Relaxed surfaces of CsRuIr3As4 (Pma2)

Miller indices refer to the conventional cell with roughly a = 14.8 Å, b = 5.7 Å, c = 5.7 Å. A slab's termination, or an adsorbate's site, needn't be the most stable one. Unless it was free, the lattice is the bulk crystal's, which may come from another functional.

A (100) slab (16 As, 4 Cs, 12 Ir and 4 Ru atoms), relaxed in RPBE:
36
Lattice="8.093 0 0 0.0006 8.093 0 0 0 32.7222" pbc="T T F"
Cs 2.056 8.089 8.685
As 8.071 2.016 10.865
As 4.065 2.066 10.86
As 4.064 6.021 10.868
As 8.071 6.07 10.859
Ir 4.048 0 12.257
Ir 2.025 2.024 12.254
Ir 6.066 2.019 12.278
Ir 0.001 4.046 12.277
Ru 4.043 4.041 12.279
Ir 2.019 6.064 12.254
Ir 6.071 6.07 12.278
Ru 8.088 8.087 12.254
As 1.996 8.09 13.649
As 2.044 4.043 13.668
As 6.044 4.044 13.675
As 6.096 8.09 13.668
Cs 8.091 2.074 16.36
Cs 4.045 6.121 16.362
As 1.998 8.09 19.047
As 2.049 4.044 19.054
As 6.042 4.044 19.073
As 6.091 8.09 19.054
Ir 4.047 0 20.445
Ir 2.024 2.023 20.444
Ir 2.02 6.065 20.444
Ru 8.089 8.087 20.443
Ir 6.065 2.018 20.468
Ir 0.001 4.046 20.466
Ru 4.041 4.041 20.469
Ir 6.071 6.07 20.468
As 0.018 1.974 21.854
As 4.024 2.023 21.863
As 0.019 6.112 21.862
As 4.025 6.063 21.857
Cs 6.102 4.043 24.038

A (100) slab with CO added as an adsorbate (16 As, 1 C, 4 Cs, 12 Ir, 1 O and 4 Ru atoms), relaxed in RPBE with the first 19 atoms held:
38
Lattice="8.093 0 0 0.0006 8.093 0 0 0 32.7222" pbc="T T F"
Cs 2.056 8.089 7.435
As 8.071 2.016 9.615
As 4.065 2.066 9.61
As 4.064 6.021 9.618
As 8.071 6.07 9.609
Ir 4.048 0 11.007
Ir 2.025 2.024 11.004
Ir 6.066 2.019 11.028
Ir 0.001 4.046 11.027
Ru 4.043 4.041 11.029
Ir 2.019 6.064 11.004
Ir 6.071 6.07 11.028
Ru 8.088 8.087 11.004
As 2.044 4.043 12.418
As 6.044 4.044 12.425
As 1.996 8.09 12.399
As 6.096 8.09 12.418
Cs 8.091 2.074 15.11
Cs 4.045 6.121 15.112
As 2.051 4.032 17.799
As 6.047 4.033 17.817
As 1.999 8.08 17.791
As 6.096 8.08 17.799
Ir 2.027 2.011 19.19
Ir 6.068 2.007 19.212
Ir 0.005 4.036 19.211
Ru 4.045 4.028 19.213
Ir 2.021 6.055 19.188
Ir 6.076 6.06 19.213
Ru 0 8.077 19.189
Ir 4.05 8.083 19.19
As 0.019 1.966 20.601
As 4.029 2.014 20.609
As 0.021 6.1 20.609
As 4.029 6.051 20.593
Cs 6.09 4.041 22.835
C 3.791 6.567 24.156
O 3.038 7.408 24.333

A (100) slab with CO added as an adsorbate (16 As, 1 C, 4 Cs, 12 Ir, 1 O and 4 Ru atoms), relaxed in RPBE with the first 19 atoms held:
38
Lattice="8.093 0 0 0.0006 8.093 0 0 0 32.7222" pbc="T T F"
Cs 2.056 8.089 7.435
As 8.071 2.016 9.615
As 4.065 2.066 9.61
As 4.064 6.021 9.618
As 8.071 6.07 9.609
Ir 4.048 0 11.007
Ir 2.025 2.024 11.004
Ir 6.066 2.019 11.028
Ir 0.001 4.046 11.027
Ru 4.043 4.041 11.029
Ir 2.019 6.064 11.004
Ir 6.071 6.07 11.028
Ru 8.088 8.087 11.004
As 2.044 4.043 12.418
As 6.044 4.044 12.425
As 1.996 8.09 12.399
As 6.096 8.09 12.418
Cs 8.091 2.074 15.11
Cs 4.045 6.121 15.112
As 6.145 8.028 17.741
As 1.929 8.025 17.753
As 5.996 3.98 17.937
As 2.118 3.979 17.983
Ir 4.06 8.028 18.983
Ru 8.074 8.026 19.204
Ir 2.04 1.908 19.251
Ir 6.045 1.949 19.256
Ir 0 3.98 19.253
Ir 6.046 6.012 19.253
Ir 2.041 6.053 19.252
Ru 3.985 3.981 19.786
As 0.006 1.892 20.638
As 0.006 6.067 20.637
As 4.074 1.645 20.692
As 4.077 6.32 20.692
C 3.19 3.984 21.471
O 2.754 3.984 22.572
Cs 6.31 3.979 22.948
